Relaxed point defects in NaCuHfSe3 (P21/m)

Each is one defect in a periodic cell, named by the atoms that it adds and removes. Nearby atoms may have rearranged, and its site needn't be the most stable one. Unless it was free, the lattice is the bulk crystal's, which may come from another functional.

Na in place of one Se atom (Cu8Hf8Na9Se23, charge +1), relaxed in r2SCAN:
48
Lattice="-5.1912 0 -8.8546 7.7829 -7.6484 -0.222 -7.7829 -7.6484 0.222" pbc="T T T"
Se -2.119 -12.508 -7.65
Se -2.112 -8.605 -7.699
Se 1.558 -8.643 -7.697
Se -2.111 -4.773 -7.696
Hf -7.959 -6.695 -7.559
Se -6.216 -12.394 -7.481
Se -6.171 -8.619 -7.523
Hf -0.251 -6.687 -7.457
Se -6.174 -4.769 -7.513
Hf -0.23 -10.569 -7.44
Se -9.891 -8.536 -7.429
Hf -8.002 -10.472 -7.211
Na -4.279 -14.343 -6.782
Na -4.024 -10.476 -6.292
Na -4.069 -6.692 -6.337
Na -4.037 -2.901 -6.295
Cu 0.914 -8.7 -5.362
Cu 0.93 -4.702 -5.366
Cu -7.021 -8.01 -5.293
Cu -7.043 -5.396 -5.288
Se -0.477 -10.75 -4.863
Se -0.489 -6.696 -4.878
Se -0.457 -2.635 -4.859
Na -1.878 -14.424 -4.584
Se 3.226 -8.592 -4.25
Se -4.538 -12.427 -4.029
Se -4.697 -8.555 -3.998
Se -4.718 -4.816 -3.999
Cu 1.739 -10.5 -3.69
Cu 1.767 -6.677 -3.738
Cu -6.028 -10.525 -3.474
Cu -6.222 -6.698 -3.423
Na -1.089 -8.671 -2.669
Na -1.084 -4.707 -2.672
Na -0.945 -12.296 -2.051
Na -0.947 -1.087 -1.891
Hf 2.915 -8.593 -1.643
Hf 2.929 -4.788 -1.646
Hf -4.887 -8.617 -1.453
Se 1.109 -10.472 -1.356
Se 1.106 -6.685 -1.419
Se 4.856 -6.691 -1.435
Hf -4.899 -4.771 -1.449
Se 1.122 -2.913 -1.362
Se -2.944 -6.69 -1.326
Se -2.989 -10.476 -1.152
Se -3.005 -2.912 -1.155
Se -6.718 -6.696 -1.101

Na in place of one Se atom (Cu8Hf8Na9Se23, charge +3), loosely relaxed in r2SCAN:
48
Lattice="-5.1912 0 -8.8546 7.7829 -7.6484 -0.222 -7.7829 -7.6484 0.222" pbc="T T T"
Hf -7.995 -6.68 -7.802
Se -2.131 -12.539 -7.686
Se -2.167 -8.595 -7.706
Se 1.512 -8.639 -7.654
Se -2.157 -4.76 -7.715
Se -6.264 -12.379 -7.493
Hf -0.308 -10.535 -7.469
Se -6.218 -8.553 -7.505
Se -9.908 -8.483 -7.453
Se -6.228 -4.801 -7.498
Hf -0.304 -6.668 -7.448
Hf -8.062 -10.479 -7.246
Na -4.315 -14.312 -6.914
Na -4 -10.554 -6.355
Na -4.022 -2.836 -6.368
Na -4.024 -6.675 -6.329
Cu 0.877 -4.72 -5.379
Cu 0.792 -8.67 -5.341
Cu -6.613 -8.939 -5.223
Cu -6.651 -4.417 -5.224
Se -0.57 -6.669 -4.887
Se -0.652 -10.653 -4.846
Se -0.592 -2.723 -4.848
Na -2.356 -14.664 -4.26
Se 3.086 -8.621 -4.24
Se -4.596 -12.455 -4.041
Se -4.561 -8.67 -4.02
Se -4.605 -4.707 -4.014
Cu 1.68 -6.671 -3.728
Cu 1.625 -10.472 -3.612
Cu -6.069 -10.59 -3.438
Cu -5.686 -6.701 -3.429
Na -1.083 -4.708 -2.655
Na -1.087 -8.638 -2.647
Na -1.019 -12.288 -1.91
Hf 2.887 -4.826 -1.651
Hf 2.847 -8.565 -1.625
Na -0.974 -1.075 -1.535
Hf -4.96 -8.697 -1.423
Se -2.998 -6.679 -1.431
Se 1.037 -6.676 -1.406
Se 4.815 -6.704 -1.446
Hf -4.98 -4.687 -1.414
Se 1.068 -2.936 -1.355
Se 1.033 -10.456 -1.301
Se -6.757 -6.691 -1.315
Se -3.04 -10.471 -1.16
Se -3.06 -2.894 -1.162

Na in place of one Se atom (Cu8Hf8Na9Se23, charge +2, atomic moments summing to 0.6 μB), loosely relaxed in r2SCAN:
48
Lattice="-5.1912 0 -8.8546 7.7829 -7.6484 -0.222 -7.7829 -7.6484 0.222" pbc="T T T"
Se 1.556 -8.651 -7.68
Se -2.116 -8.613 -7.689
Se -2.113 -4.763 -7.686
Se -2.104 -12.53 -7.639
Se -6.159 -8.607 -7.559
Hf -7.93 -6.693 -7.639
Se -6.224 -12.382 -7.468
Hf -0.239 -10.564 -7.452
Hf -0.253 -6.685 -7.462
Se -6.165 -4.778 -7.542
Se -9.884 -8.508 -7.422
Hf -8.012 -10.47 -7.229
Na -4.289 -14.335 -6.829
Na -4.021 -10.497 -6.306
Na -4.037 -6.688 -6.344
Na -4.031 -2.885 -6.301
Cu 0.908 -8.698 -5.341
Cu -6.887 -8.119 -5.303
Cu -6.925 -5.282 -5.297
Cu 0.92 -4.697 -5.348
Se -0.469 -10.788 -4.857
Se -0.493 -6.694 -4.871
Se -0.454 -2.593 -4.856
Na -9.652 -6.842 -4.46
Se 3.214 -8.592 -4.234
Se -4.559 -12.427 -4.017
Se -4.72 -8.574 -4
Se -4.737 -4.798 -3.997
Cu 1.73 -10.478 -3.671
Cu 1.758 -6.678 -3.736
Cu -6.036 -10.54 -3.459
Cu -6.165 -6.694 -3.419
Na -1.078 -8.666 -2.653
Na -1.077 -4.711 -2.663
Na -0.977 -12.299 -2.023
Na -0.972 -1.082 -1.848
Hf 2.898 -8.587 -1.624
Hf 2.91 -4.798 -1.63
Hf -4.914 -8.645 -1.417
Se -2.973 -6.688 -1.359
Se 1.094 -6.686 -1.412
Se 4.837 -6.693 -1.424
Hf -4.924 -4.742 -1.414
Se 1.088 -10.465 -1.338
Se 1.099 -2.919 -1.348
Se -3.003 -10.472 -1.163
Se -3.015 -2.914 -1.16
Se -6.734 -6.693 -1.123

Na in place of one Hf atom (Cu8Hf7Na9Se24, charge -3), loosely relaxed in r2SCAN:
48
Lattice="-5.1912 0 -8.8546 7.7829 -7.6484 -0.222 -7.7829 -7.6484 0.222" pbc="T T T"
Se -2.238 -12.273 -7.72
Se -2.167 -8.573 -7.72
Se 1.549 -8.554 -7.69
Se -2.17 -4.812 -7.717
Se -6.235 -12.481 -7.466
Hf -0.225 -10.591 -7.459
Se -10.025 -8.756 -7.494
Hf -0.284 -6.689 -7.461
Se -6.122 -8.774 -7.408
Se -6.124 -4.617 -7.405
Na -8.072 -6.693 -7.308
Hf -8.016 -10.435 -7.235
Na -3.867 -14.332 -6.357
Na -4.258 -6.692 -6.38
Na -4.073 -10.5 -6.325
Na -4.081 -2.878 -6.325
Cu 0.901 -8.59 -5.382
Cu 0.897 -4.805 -5.38
Cu -6.915 -8.649 -5.111
Cu -6.911 -4.751 -5.103
Se -0.592 -10.472 -4.86
Se -0.582 -6.7 -4.859
Se -0.594 -2.923 -4.857
Se -8.327 -6.701 -4.507
Se 3.185 -8.577 -4.215
Se -4.601 -12.435 -3.993
Se -4.626 -8.609 -3.964
Se -4.616 -4.759 -3.964
Cu 1.713 -10.481 -3.727
Cu 1.702 -6.685 -3.713
Cu -6.077 -10.54 -3.501
Cu -6.12 -6.68 -3.434
Na -1.095 -12.474 -2.618
Na -1.092 -0.917 -2.611
Na -1.157 -8.619 -2.549
Na -1.156 -4.773 -2.544
Hf 2.851 -8.607 -1.608
Hf 2.843 -4.774 -1.608
Se 1.034 -10.498 -1.432
Se 1.016 -6.691 -1.405
Se 4.761 -6.688 -1.394
Se 1.03 -2.88 -1.429
Hf -4.873 -8.562 -1.344
Se -2.997 -6.692 -1.27
Hf -4.874 -4.818 -1.345
Se -3.006 -10.548 -1.175
Se -3.002 -2.833 -1.178
Se -6.719 -6.688 -1.087

Na in place of one Hf atom (Cu8Hf7Na9Se24, charge -2, atomic moments summing to 0.8 μB), relaxed in r2SCAN:
48
Lattice="-5.1912 0 -8.8546 7.7829 -7.6484 -0.222 -7.7829 -7.6484 0.222" pbc="T T T"
Se -2.231 -12.296 -7.723
Se -2.166 -8.576 -7.726
Se 1.543 -8.558 -7.697
Se -2.162 -4.803 -7.703
Se -6.234 -12.479 -7.46
Hf -0.235 -10.581 -7.505
Se -10.003 -8.736 -7.464
Hf -0.283 -6.69 -7.465
Se -6.112 -8.772 -7.391
Na -8.031 -6.688 -7.36
Se -6.115 -4.597 -7.427
Hf -8.002 -10.441 -7.248
Na -3.915 -14.337 -6.389
Na -4.061 -10.522 -6.353
Na -4.234 -6.69 -6.421
Na -4.073 -2.867 -6.336
Cu 0.89 -8.599 -5.386
Cu 0.894 -4.805 -5.37
Cu -6.888 -8.625 -5.073
Cu -6.911 -4.745 -5.136
Se -0.595 -10.518 -4.884
Se -0.583 -6.706 -4.859
Se -0.576 -2.888 -4.85
Se -8.293 -6.69 -4.528
Se 3.173 -8.583 -4.225
Se -4.602 -12.423 -3.985
Se -4.673 -4.79 -3.974
Se -4.636 -8.616 -3.939
Cu 1.704 -10.479 -3.732
Cu 1.7 -6.687 -3.713
Cu -6.079 -10.56 -3.488
Cu -6.121 -6.74 -3.457
Na -1.113 -12.463 -2.56
Na -1.103 -0.911 -2.567
Na -1.142 -8.605 -2.526
Na -1.134 -4.777 -2.523
Hf 2.844 -8.594 -1.612
Hf 2.849 -4.771 -1.59
Se 1.026 -10.496 -1.432
Se 1.018 -6.682 -1.4
Se 4.755 -6.688 -1.393
Se 1.036 -2.874 -1.41
Hf -4.873 -8.561 -1.28
Se -3.019 -6.684 -1.299
Hf -4.89 -4.805 -1.316
Se -3.007 -10.532 -1.168
Se -3.018 -2.847 -1.206
Se -6.728 -6.693 -1.093

Cu in place of one Se atom (Cu9Hf8Na8Se23, charge +1), loosely relaxed in r2SCAN:
48
Lattice="-5.1912 0 -8.8546 7.7829 -7.6484 -0.222 -7.7829 -7.6484 0.222" pbc="T T T"
Se -2.171 -12.498 -7.654
Se -2.179 -8.611 -7.68
Se 1.547 -8.62 -7.669
Se -2.172 -4.772 -7.671
Hf -0.265 -10.525 -7.462
Se -6.215 -8.612 -7.482
Hf -8.039 -6.696 -7.542
Se -6.219 -4.774 -7.476
Se -6.233 -12.418 -7.445
Se -9.949 -8.542 -7.424
Hf -0.274 -6.693 -7.443
Hf -8.042 -10.512 -7.235
Na -4.155 -14.341 -6.279
Na -4.049 -10.515 -6.271
Na -4.086 -6.69 -6.311
Na -4.067 -2.864 -6.276
Cu 0.869 -8.638 -5.353
Cu 0.881 -4.766 -5.349
Cu -6.88 -8.613 -5.163
Cu -6.885 -4.769 -5.157
Se -0.611 -10.59 -4.868
Se -0.578 -6.699 -4.857
Se -0.592 -2.804 -4.86
Cu -8.305 -6.697 -4.836
Se 3.14 -8.604 -4.189
Se -4.629 -12.414 -3.963
Se -4.696 -8.57 -3.965
Se -4.705 -4.804 -3.967
Cu 1.662 -10.498 -3.671
Cu 1.686 -6.681 -3.685
Cu -6.228 -6.693 -3.525
Cu -6.111 -10.529 -3.449
Na -1.116 -8.632 -2.579
Na -1.105 -4.761 -2.575
Na -1.135 -12.38 -2.446
Na -1.127 -1.019 -2.437
Hf 2.834 -8.598 -1.595
Hf 2.842 -4.791 -1.59
Hf -4.988 -8.633 -1.392
Se 1.016 -6.691 -1.369
Se 4.753 -6.697 -1.379
Hf -4.998 -4.757 -1.392
Se 1.005 -2.879 -1.351
Se 0.999 -10.506 -1.349
Se -3.034 -6.691 -1.285
Se -6.811 -6.698 -1.177
Se -3.06 -10.492 -1.142
Se -3.066 -2.894 -1.148

Cu in place of one Se atom (Cu9Hf8Na8Se23, charge +3), loosely relaxed in r2SCAN:
48
Lattice="-5.1912 0 -8.8546 7.7829 -7.6484 -0.222 -7.7829 -7.6484 0.222" pbc="T T T"
Se -2.022 -8.51 -7.777
Se -2.023 -4.877 -7.786
Se -2.135 -12.394 -7.697
Se 1.612 -8.584 -7.65
Hf -0.181 -10.538 -7.459
Se -9.923 -8.642 -7.477
Se -6.174 -12.451 -7.432
Se -6.189 -8.587 -7.443
Se -6.186 -4.804 -7.436
Hf -7.97 -10.491 -7.249
Hf -8.051 -6.69 -7.216
Hf -0.149 -6.692 -7.21
Na -4.04 -14.34 -6.634
Na -3.975 -10.434 -6.363
Na -3.967 -2.95 -6.355
Na -4.06 -6.691 -6.328
Cu 1.032 -8.636 -5.282
Cu 1.015 -4.753 -5.286
Cu -6.938 -8.566 -5.152
Cu -6.929 -4.824 -5.144
Se -0.555 -10.473 -4.878
Se -0.563 -2.917 -4.887
Se -0.495 -6.698 -4.745
Se -8.438 -6.693 -4.607
Se 3.295 -8.807 -4.116
Se -4.649 -8.578 -3.973
Se -4.64 -4.799 -3.965
Se -4.508 -12.222 -3.901
Cu 4.04 -6.686 -3.767
Cu 1.576 -10.684 -3.651
Cu 1.63 -6.688 -3.641
Cu -6.223 -10.333 -3.432
Cu -6.125 -6.686 -3.448
Na -1.127 -1.036 -2.655
Na -1.114 -12.357 -2.646
Na -1.207 -8.646 -2.538
Na -1.215 -4.745 -2.55
Hf 2.694 -8.823 -1.54
Hf 2.683 -4.564 -1.547
Hf -4.908 -8.541 -1.38
Hf -4.903 -4.851 -1.373
Se 0.952 -10.593 -1.332
Se 1.167 -6.695 -1.316
Se 0.941 -2.79 -1.334
Se -3.031 -10.554 -1.143
Se -6.793 -6.69 -1.133
Se -2.995 -6.694 -1.146
Se -3.026 -2.833 -1.134

Cu in place of one Hf atom (Cu9Hf7Na8Se24, charge -3), loosely relaxed in r2SCAN:
48
Lattice="-5.1912 0 -8.8546 7.7829 -7.6484 -0.222 -7.7829 -7.6484 0.222" pbc="T T T"
Se -2.227 -12.332 -7.702
Se -2.16 -8.587 -7.712
Se 1.541 -8.582 -7.688
Se -2.162 -4.804 -7.71
Se -6.247 -12.45 -7.465
Hf -0.24 -10.643 -7.46
Se -10.021 -8.708 -7.476
Hf -0.271 -6.692 -7.459
Se -6.206 -8.658 -7.437
Se -6.175 -4.706 -7.444
Hf -8.035 -10.385 -7.234
Cu -7.989 -6.608 -7.136
Na -3.884 -14.338 -6.363
Na -4.133 -10.482 -6.419
Na -4.247 -6.693 -6.388
Na -4.117 -2.893 -6.401
Cu 0.908 -8.597 -5.379
Cu 0.901 -4.805 -5.376
Cu -6.877 -8.652 -5.114
Cu -6.868 -4.747 -5.119
Se -0.564 -10.491 -4.856
Se -0.571 -6.704 -4.856
Se -0.571 -2.911 -4.852
Se -8.312 -6.698 -4.622
Se 3.193 -8.591 -4.213
Se -4.591 -12.429 -3.994
Se -4.587 -8.599 -3.951
Se -4.577 -4.776 -3.951
Cu 1.732 -10.502 -3.716
Cu 1.723 -6.688 -3.719
Cu -6.057 -10.528 -3.493
Cu -6.113 -6.683 -3.469
Na -1.113 -12.477 -2.671
Na -1.116 -0.915 -2.666
Na -1.191 -8.597 -2.524
Na -1.186 -4.806 -2.52
Hf 2.855 -8.617 -1.602
Hf 2.846 -4.768 -1.607
Se 1.034 -10.51 -1.419
Se 1.025 -6.694 -1.415
Se 4.76 -6.692 -1.394
Se 1.029 -2.876 -1.421
Hf -4.885 -8.561 -1.329
Hf -4.884 -4.821 -1.338
Se -3.004 -10.54 -1.161
Se -2.998 -2.852 -1.165
Se -6.751 -6.688 -1.14
Se -3.023 -6.692 -1.093

Cu in place of one Hf atom (Cu9Hf7Na8Se24, charge -2, atomic moments summing to 0.8 μB), relaxed in r2SCAN:
48
Lattice="-5.1912 0 -8.8546 7.7829 -7.6484 -0.222 -7.7829 -7.6484 0.222" pbc="T T T"
Se -2.22 -12.359 -7.684
Se -2.162 -8.59 -7.704
Se 1.554 -8.583 -7.689
Se -2.163 -4.801 -7.696
Se -6.23 -12.449 -7.46
Hf -0.227 -10.607 -7.46
Se -10.01 -8.68 -7.464
Se -6.183 -4.725 -7.455
Se -6.198 -8.654 -7.446
Hf -0.27 -6.692 -7.449
Cu -8.107 -6.637 -7.311
Hf -8.017 -10.419 -7.233
Na -3.949 -14.336 -6.352
Na -4.115 -10.477 -6.381
Na -4.213 -6.696 -6.381
Na -4.103 -2.891 -6.373
Cu 0.921 -8.598 -5.375
Cu 0.911 -4.804 -5.368
Cu -6.835 -8.667 -5.12
Cu -6.824 -4.72 -5.133
Se -0.549 -10.494 -4.854
Se -8.236 -6.69 -4.776
Se -0.562 -6.705 -4.845
Se -0.553 -2.905 -4.848
Se 3.198 -8.591 -4.206
Se -4.586 -12.426 -3.982
Se -4.559 -8.591 -3.922
Se -4.551 -4.782 -3.929
Cu 1.747 -10.509 -3.7
Cu 1.725 -6.687 -3.703
Cu -6.044 -10.518 -3.474
Cu -6.103 -6.683 -3.505
Na -1.149 -12.468 -2.698
Na -1.144 -0.924 -2.697
Na -1.197 -8.593 -2.506
Na -1.192 -4.805 -2.504
Hf 2.854 -8.612 -1.601
Hf 2.849 -4.776 -1.599
Se 1.014 -10.497 -1.41
Se 1.023 -6.694 -1.399
Se 4.765 -6.693 -1.39
Se 1.012 -2.887 -1.408
Hf -4.931 -8.6 -1.315
Hf -4.931 -4.787 -1.325
Se -3.017 -10.537 -1.151
Se -6.786 -6.689 -1.191
Se -3.014 -2.846 -1.16
Se -3.048 -6.69 -1.008

Hf in place of one Se atom (Cu8Hf9Na8Se23, charge +2, atomic moments summing to 1.3 μB), loosely relaxed in r2SCAN:
48
Lattice="-5.1912 0 -8.8546 7.7829 -7.6484 -0.222 -7.7829 -7.6484 0.222" pbc="T T T"
Hf -4.182 -6.702 -8.741
Se -2.16 -12.425 -7.797
Se 1.54 -8.618 -7.78
Se -6.136 -8.542 -7.673
Se -2.321 -8.484 -7.711
Se -6.128 -4.855 -7.676
Se -2.33 -4.911 -7.715
Se -6.251 -12.409 -7.557
Hf -0.224 -10.558 -7.619
Se -9.946 -8.6 -7.579
Hf -0.201 -6.69 -7.489
Hf -8.021 -10.47 -7.393
Hf -8.097 -6.687 -7.395
Na -4.06 -14.337 -6.277
Na -3.997 -10.622 -6.204
Na -3.991 -2.753 -6.195
Cu 0.804 -8.669 -5.487
Cu 0.804 -4.726 -5.485
Na -3.234 -6.688 -5.38
Cu -6.831 -8.597 -5.331
Cu -6.818 -4.815 -5.334
Se -0.581 -10.611 -5.043
Se -0.603 -2.796 -5.038
Se -0.471 -6.697 -4.855
Se -8.311 -6.701 -4.814
Se 2.914 -8.427 -4.167
Se -4.688 -8.679 -4.063
Se -4.679 -4.692 -4.057
Se -4.861 -12.586 -3.95
Cu 1.621 -10.467 -3.744
Cu -6.081 -6.683 -3.591
Cu -6.176 -10.558 -3.524
Cu 1.458 -6.69 -2.771
Na -1.164 -12.473 -2.669
Na -1.162 -0.918 -2.678
Na -1.072 -8.663 -2.644
Na -1.066 -4.723 -2.634
Hf 2.93 -8.697 -1.63
Hf 2.926 -4.687 -1.632
Hf -4.982 -8.594 -1.479
Hf -4.979 -4.789 -1.47
Se 1.005 -10.523 -1.416
Se 4.756 -6.692 -1.387
Se 1.004 -2.849 -1.415
Se -2.988 -10.488 -1.251
Se -6.784 -6.686 -1.267
Se -3.044 -6.69 -1.298
Se -2.984 -2.895 -1.253

Hf in place of one Se atom (Cu8Hf9Na8Se23, charge +4), loosely relaxed in r2SCAN:
48
Lattice="-5.1912 0 -8.8546 7.7829 -7.6484 -0.222 -7.7829 -7.6484 0.222" pbc="T T T"
Se -2.087 -12.442 -7.781
Se -2.222 -8.581 -7.695
Se 1.601 -8.601 -7.724
Se -2.223 -4.807 -7.688
Hf -0.272 -10.404 -7.558
Se -9.876 -8.581 -7.557
Se -6.09 -8.566 -7.565
Se -6.069 -4.842 -7.574
Se -6.188 -12.428 -7.493
Hf -0.197 -6.689 -7.453
Hf -8.061 -10.616 -7.324
Hf -8.119 -6.69 -7.176
Na -4.071 -14.336 -6.254
Na -3.942 -2.718 -6.156
Na -3.936 -10.664 -6.15
Na -3.43 -6.687 -5.731
Cu 0.816 -8.648 -5.439
Cu 0.813 -4.74 -5.431
Cu -6.708 -8.556 -5.185
Cu -6.699 -4.857 -5.194
Se -0.481 -10.675 -5.008
Se -0.508 -2.727 -4.998
Se -0.539 -6.698 -4.825
Se -8.193 -6.7 -4.67
Se 2.883 -8.386 -4.101
Se -4.546 -8.69 -3.982
Se -4.547 -4.684 -3.978
Se -4.904 -12.632 -3.869
Cu 1.693 -10.47 -3.702
Cu -6.1 -10.551 -3.478
Cu -5.866 -6.688 -3.482
Na -1.526 -8.853 -3.122
Na -1.511 -4.544 -3.096
Cu 1.294 -6.687 -2.758
Na -1.119 -12.492 -2.552
Na -1.12 -0.892 -2.547
Hf 2.922 -8.65 -1.581
Hf 2.916 -4.727 -1.569
Se 0.983 -10.481 -1.392
Hf -5.006 -8.71 -1.413
Hf -5.007 -4.667 -1.412
Se 0.983 -2.886 -1.386
Se -2.68 -6.691 -1.306
Se 4.725 -6.688 -1.349
Se -3.013 -10.553 -1.212
Se -6.648 -6.688 -1.202
Se -3.009 -2.827 -1.218
Hf -0.329 -6.713 -0.362

Hf in place of one Se atom (Cu8Hf9Na8Se23, charge +6), relaxed in r2SCAN:
48
Lattice="-5.1912 0 -8.8546 7.7829 -7.6484 -0.222 -7.7829 -7.6484 0.222" pbc="T T T"
Se 1.573 -8.751 -7.812
Se -2.19 -8.668 -7.751
Se -2.133 -4.825 -7.763
Hf -0.29 -10.483 -7.658
Se -2.292 -12.565 -7.633
Se -6.334 -8.628 -7.633
Se -6.12 -12.607 -7.532
Hf -0.29 -6.831 -7.533
Se -6.159 -4.753 -7.47
Hf -7.857 -10.805 -7.351
Hf -7.836 -6.584 -7.388
Na -4.289 -10.375 -6.714
Na -4.304 -14.656 -6.504
Na -3.955 -6.715 -6.356
Na -3.9 -3.024 -6.185
Cu 1.005 -8.614 -5.484
Cu 0.937 -4.923 -5.441
Cu -6.905 -8.788 -5.324
Hf -2.079 -12.495 -5.133
Cu -6.908 -4.819 -5.13
Se -0.561 -2.997 -5.039
Se -0.585 -10.516 -4.856
Se -0.51 -6.795 -4.938
Se -8.38 -6.867 -4.728
Se 3.193 -8.698 -4.287
Se -4.665 -8.663 -4.197
Se -4.482 -12.495 -4.142
Se -4.707 -4.871 -4.047
Cu 1.741 -6.785 -3.78
Cu -6.1 -10.608 -3.655
Cu 1.732 -10.541 -3.731
Cu -6.109 -6.797 -3.568
Na -1.128 -4.886 -2.602
Na -1.168 -1.152 -2.506
Na -1.107 -8.565 -2.442
Hf -4.972 -8.721 -1.715
Hf 2.863 -8.637 -1.686
Na -0.984 -12.472 -1.6
Hf 2.905 -4.861 -1.587
Se 4.784 -6.785 -1.457
Se 1.065 -6.716 -1.478
Hf -5.042 -4.859 -1.534
Se 1.059 -2.964 -1.539
Se 1.036 -10.538 -1.421
Se -6.756 -6.863 -1.22
Se -3.086 -3.034 -1.198
Se -3.078 -10.473 -1.139
Se -3.172 -6.783 -1.089

Hf in place of one Se atom (Cu8Hf9Na8Se23, charge -2), loosely relaxed in r2SCAN:
48
Lattice="-5.1912 0 -8.8546 7.7829 -7.6484 -0.222 -7.7829 -7.6484 0.222" pbc="T T T"
Hf -4.115 -6.725 -8.746
Se -2.121 -12.426 -7.797
Hf -0.405 -10.253 -7.672
Se -2.395 -8.553 -7.711
Se -6.08 -8.518 -7.674
Se 1.565 -8.546 -7.729
Se -2.449 -4.896 -7.711
Se -6.131 -4.769 -7.701
Se -9.873 -8.61 -7.567
Se -6.232 -12.489 -7.489
Hf -0.379 -6.694 -7.539
Hf -8.267 -10.87 -7.448
Hf -7.935 -6.659 -7.406
Na -4.087 -14.337 -6.386
Na -4.2 -10.654 -6.297
Na -4.17 -2.714 -6.285
Cu 0.794 -8.614 -5.446
Na -3.321 -6.714 -5.442
Cu 0.775 -4.784 -5.429
Cu -6.75 -8.547 -5.314
Cu -6.756 -4.814 -5.336
Se -0.546 -10.601 -5.029
Se -0.552 -2.776 -5.031
Se -8.24 -6.684 -4.808
Se -0.608 -6.706 -4.828
Se 2.917 -8.424 -4.18
Se -4.596 -8.711 -4.029
Se -4.589 -4.685 -4.047
Se -4.874 -12.599 -3.945
Cu 1.66 -10.489 -3.762
Cu -5.975 -6.688 -3.586
Cu -6.145 -10.557 -3.52
Cu 1.323 -6.689 -2.866
Na -1.062 -12.44 -2.653
Na -1.059 -0.936 -2.673
Na -1.035 -8.686 -2.551
Na -1.022 -4.697 -2.561
Hf 2.879 -8.546 -1.576
Hf 2.862 -4.827 -1.566
Se 1.021 -10.565 -1.443
Hf -4.919 -8.644 -1.416
Se 4.83 -6.69 -1.419
Hf -4.91 -4.736 -1.43
Se 1.012 -2.796 -1.417
Se -6.715 -6.683 -1.293
Se -2.992 -6.681 -1.289
Se -2.99 -2.82 -1.27
Se -2.985 -10.569 -1.246

Hf in place of one Se atom (Cu8Hf9Na8Se23, charge -4), loosely relaxed in r2SCAN:
48
Lattice="-5.1912 0 -8.8546 7.7829 -7.6484 -0.222 -7.7829 -7.6484 0.222" pbc="T T T"
Se -2.218 -12.414 -7.732
Se 1.52 -8.472 -7.726
Hf -0.336 -10.292 -7.595
Se -2.479 -8.749 -7.568
Se -2.484 -4.655 -7.561
Se -6.254 -12.584 -7.503
Se -9.992 -8.633 -7.519
Se -6.314 -8.643 -7.514
Se -6.307 -4.749 -7.528
Hf -8.12 -10.774 -7.388
Hf -0.773 -6.704 -7.439
Hf -8.083 -6.688 -7.342
Na -4.269 -6.702 -6.358
Na -4.267 -10.643 -6.298
Na -4.26 -2.74 -6.296
Na -4.028 -14.343 -6.171
Cu 0.903 -8.534 -5.353
Cu 0.918 -4.877 -5.359
Cu -6.919 -8.586 -5.196
Cu -6.915 -4.777 -5.212
Se -0.553 -10.467 -4.965
Se -0.528 -2.935 -4.97
Se -8.394 -6.685 -4.725
Se -0.574 -6.7 -4.693
Se 3.224 -8.585 -4.172
Se -4.641 -8.575 -4.001
Se -4.649 -4.804 -4.008
Se -4.553 -12.445 -3.941
Cu 1.718 -10.508 -3.806
Cu -6.061 -10.51 -3.584
Cu 1.743 -6.688 -3.631
Cu -6.141 -6.691 -3.49
Na -1.043 -12.218 -2.86
Na -1.076 -1.172 -2.89
Na -0.998 -8.537 -2.426
Na -0.997 -4.857 -2.42
Se 1.041 -10.455 -1.48
Se 1.049 -2.934 -1.48
Hf -5.006 -8.719 -1.398
Hf 3.247 -8.255 -1.399
Hf 3.231 -5.14 -1.398
Hf -5.016 -4.673 -1.397
Se 1.092 -6.701 -1.314
Se -2.982 -10.513 -1.2
Se -6.851 -6.693 -1.194
Se -3.118 -6.692 -1.207
Se -2.997 -2.884 -1.197
Hf 5.766 -6.696 -0.88

Hf in place of one Se atom (Cu8Hf9Na8Se23, charge +3, atomic moments summing to 0.7 μB), loosely relaxed in r2SCAN:
48
Lattice="-5.1912 0 -8.8546 7.7829 -7.6484 -0.222 -7.7829 -7.6484 0.222" pbc="T T T"
Hf -4.113 -6.718 -8.632
Se -2.137 -12.424 -7.818
Se 1.536 -8.611 -7.809
Se -6.105 -8.523 -7.681
Se -2.351 -8.528 -7.707
Se -6.099 -4.881 -7.691
Se -2.376 -4.88 -7.726
Se -6.259 -12.416 -7.587
Hf -0.155 -10.599 -7.606
Se -9.923 -8.6 -7.599
Hf -0.224 -6.694 -7.516
Hf -7.948 -10.428 -7.377
Hf -8.103 -6.686 -7.397
Na -4.072 -14.337 -6.303
Na -3.995 -10.656 -6.173
Na -4.012 -2.724 -6.199
Cu 0.775 -8.681 -5.529
Cu 0.77 -4.711 -5.53
Cu -6.807 -4.829 -5.355
Cu -6.819 -8.588 -5.346
Na -3.204 -6.682 -5.255
Se -0.578 -10.625 -5.061
Se -0.607 -2.78 -5.061
Se -0.497 -6.697 -4.922
Se -8.292 -6.701 -4.824
Se -4.687 -8.693 -4.081
Se 2.807 -8.394 -4.11
Se -4.681 -4.672 -4.081
Se -4.967 -12.617 -3.902
Cu 1.597 -10.486 -3.737
Cu -6.069 -6.681 -3.606
Cu -6.203 -10.541 -3.526
Na -1.184 -12.488 -2.68
Na -0.997 -8.673 -2.664
Na -1.187 -0.892 -2.673
Na -0.981 -4.73 -2.645
Cu 1.602 -6.689 -2.534
Hf 2.905 -8.832 -1.617
Hf 2.897 -4.542 -1.635
Hf -4.971 -8.54 -1.507
Hf -4.967 -4.83 -1.504
Se 0.99 -10.604 -1.403
Se 4.611 -6.687 -1.389
Se 0.987 -2.767 -1.411
Se -2.983 -10.465 -1.261
Se -6.795 -6.682 -1.29
Se -3 -6.69 -1.334
Se -2.971 -2.917 -1.264
